Relaxed surfaces of CaCdHf2O6 (R-3)

Miller indices refer to the conventional cell with roughly a = 5.5 Å, c = 30.3 Å. A slab's termination, or an adsorbate's site, needn't be the most stable one. Unless it was free, the lattice is the bulk crystal's, which may come from another functional.

A (0001) slab (4 Ca, 4 Cd, 8 Hf and 24 O atoms), relaxed in r2SCAN:
40
Lattice="5.5309 0 0 -2.7654 4.7899 0 0 0 34.2325" pbc="T T F"
Cd 0 0 7.976
O 0.981 1.813 8.406
O -1.686 3.034 8.406
O 0.705 4.733 8.406
Hf 2.765 1.597 9.35
Hf 0 3.193 9.687
O 2.098 0.077 10.7
O 4.415 1.779 10.7
O 1.783 2.934 10.7
Ca 0 0 11.659
Ca 2.765 1.597 12.534
O 0.655 1.496 13.46
O -1.798 3.475 13.46
O 1.143 4.609 13.46
Hf 0 3.193 14.373
Hf 0 0 14.869
O -0.706 1.695 15.765
O 1.65 3.331 15.765
O -0.944 4.553 15.765
Cd 2.765 1.597 16.676
Cd 0 3.193 17.557
O 3.71 0.236 18.468
O 1.115 1.459 18.468
O 3.471 3.095 18.468
Hf 0 0 19.363
Hf 2.765 1.597 19.86
O 1.623 0.181 20.772
O 4.563 1.315 20.772
O 2.11 3.294 20.772
Ca 0 3.193 21.698
Ca 0 0 22.574
O 0.982 1.856 23.533
O -1.65 3.011 23.533
O 0.667 4.713 23.533
Hf 2.765 1.597 24.546
Hf 0 3.193 24.882
O 2.06 0.057 25.827
O 4.451 1.756 25.827
O 1.785 2.977 25.827
Cd 0 0 26.257
